Relaxed crystal structures

LiGa2 (R-3m), relaxed in r2SCAN:
{"group": "R-3m", "cell": {"a": 4.337, "c": 18.722}, "sites": [["Li", "6c", 0, 0, 0.1346], ["Ga", "6c", 0, 0, 0.2793], ["Ga", "6c", 0, 0, 0.425]]}

AuInGa (R-3m), relaxed in r2SCAN:
{"group": "R-3m", "cell": {"a": 4.488, "c": 22.024}, "sites": [["In", "6c", 0, 0, 0.1241], ["Au", "6c", 0, 0, 0.2565], ["Ga", "6c", 0, 0, 0.3747]]}

AuInAl (R-3m), relaxed in r2SCAN:
{"group": "R-3m", "cell": {"a": 4.413, "c": 22.079}, "sites": [["In", "6c", 0, 0, 0.1253], ["Au", "6c", 0, 0, 0.2588], ["Al", "6c", 0, 0, 0.3736]]}

AuIn2 (R-3m), relaxed in r2SCAN:
{"group": "R-3m", "cell": {"a": 4.556, "c": 24.492}, "sites": [["Au", "6c", 0, 0, 0.0889], ["In", "6c", 0, 0, 0.207], ["In", "6c", 0, 0, 0.3722]]}

AuCdIn (R-3m), relaxed in r2SCAN:
{"group": "R-3m", "cell": {"a": 4.626, "c": 22.496}, "sites": [["In", "6c", 0, 0, 0.1217], ["Au", "6c", 0, 0, 0.2474], ["Cd", "6c", 0, 0, 0.3727]]}

AuHgIn (R-3m), relaxed in r2SCAN:
{"group": "R-3m", "cell": {"a": 4.666, "c": 22.642}, "sites": [["In", "6c", 0, 0, 0.1206], ["Au", "6c", 0, 0, 0.2445], ["Hg", "6c", 0, 0, 0.3719]]}

Mg2Hg (R-3m), relaxed in r2SCAN:
{"group": "R-3m", "cell": {"a": 3.298, "c": 42.36}, "sites": [["Mg", "6c", 0, 0, 0.3034], ["Hg", "6c", 0, 0, 0.4166], ["Mg", "6c", 0, 0, 0.1969]]}
